Relaxed point defects in Hf3N4 (Imma)

Each is one defect in a periodic cell, named by the atoms that it adds and removes. Nearby atoms may have rearranged, and its site needn't be the most stable one. Unless it was free, the lattice is the bulk crystal's, which may come from another functional.

One N vacancy (Hf48N63), relaxed in PBEsol:
111
Lattice="-6.3173 0 -8.9957 0 0 17.9914 0 12.8656 0" pbc="T T T"
Hf -4.743 1.643 -6.752
Hf -4.74 4.787 -6.746
N -6.316 9.654 -6.639
Hf -6.316 7.94 -5.587
Hf -6.31 11.366 -5.587
N -4.621 1.604 -4.568
N -4.617 4.812 -4.559
Hf -3.163 6.428 -4.485
N -4.62 8.038 -4.431
N -4.616 11.26 -4.431
Hf -3.166 3.2 -4.219
Hf -6.305 1.512 -3.397
N -6.306 3.236 -2.352
N -3.157 9.649 -2.392
N -3.16 6.592 -2.314
Hf -4.736 8.081 -2.255
Hf -4.733 11.225 -2.251
N -3.148 12.705 -2.318
N -6.316 6.606 -2.173
Hf -1.58 8.073 -2.247
N -6.304 12.704 -2.159
N -3.188 3.154 -2.116
N -6.314 9.652 -2.106
Hf -3.175 1.467 -1.062
Hf -3.17 4.902 -1.09
N -4.855 8.049 -0.062
N -1.461 8.045 -0.065
N -4.86 11.278 -0.067
N -1.467 11.258 -0.068
Hf -0.003 6.435 -0.003
Hf -6.311 6.455 0.005
N -1.481 1.604 0.056
N -4.872 4.811 0.052
N -1.474 4.822 0.062
Hf -6.308 9.635 0.274
Hf -0.004 9.649 0.274
Hf -3.154 7.943 1.086
Hf -3.162 11.38 1.085
N -6.302 3.204 2.068
N -0.004 3.215 2.1
N -3.161 9.662 2.135
N -6.298 0.184 2.157
N -0.005 0.175 2.174
Hf -1.585 1.645 2.246
Hf -4.737 4.782 2.233
Hf -1.579 4.794 2.241
N -6.316 6.257 2.18
N -0.002 6.257 2.181
N -3.176 0.194 2.319
N -3.162 6.259 2.311
Hf -4.745 1.647 2.359
N -3.167 3.205 2.382
Hf -6.31 11.369 3.408
Hf -3.166 9.647 4.216
N -4.631 1.613 4.438
N -1.688 1.614 4.439
N -4.618 4.815 4.425
N -1.702 4.819 4.427
Hf -3.167 6.435 4.488
Hf -3.136 12.86 4.522
N -4.621 8.048 4.561
N -1.697 8.042 4.559
N -4.614 11.262 4.56
N -1.691 11.264 4.562
Hf -3.135 3.231 4.781
Hf -6.314 4.933 5.58
Hf 0 4.941 5.576
N -3.151 9.652 6.605
N -3.159 6.605 6.67
Hf -4.739 8.079 6.749
Hf -1.579 8.069 6.737
Hf -4.739 11.217 6.746
Hf -1.577 11.196 6.729
N -3.152 12.694 6.674
N -6.314 6.605 6.819
N -6.314 12.69 6.817
N -3.154 3.215 6.863
N -6.315 9.649 6.888
Hf -3.16 1.5 7.913
Hf -3.181 4.936 7.905
Hf -0.101 3.29 8.712
N -4.854 8.04 8.931
N -1.458 8.05 8.932
N -4.857 11.257 8.929
N -1.462 11.269 8.932
N -1.436 1.611 9.044
Hf -0.058 12.809 8.996
N -4.859 1.61 9.057
N -4.865 4.819 9.063
N -1.476 4.832 9.058
Hf -3.16 7.934 10.083
Hf -3.171 11.356 10.086
N -3.162 9.645 11.138
Hf -1.578 1.649 11.236
N -3.153 0.175 11.304
Hf -1.584 4.8 11.27
N -3.157 6.253 11.316
N -3.156 3.214 11.384
N 0 9.656 11.351
Hf -0.002 7.941 12.407
Hf -3.152 9.645 13.223
N -1.691 1.608 13.414
N -1.698 4.81 13.431
Hf -3.153 12.86 13.484
N -1.697 8.036 13.56
N -1.691 11.256 13.554
Hf -0.019 1.506 14.596
N -0.01 3.225 15.635
Hf -1.573 11.213 15.74
Hf -0.006 3.219 17.719
Hf -0.001 12.862 17.987
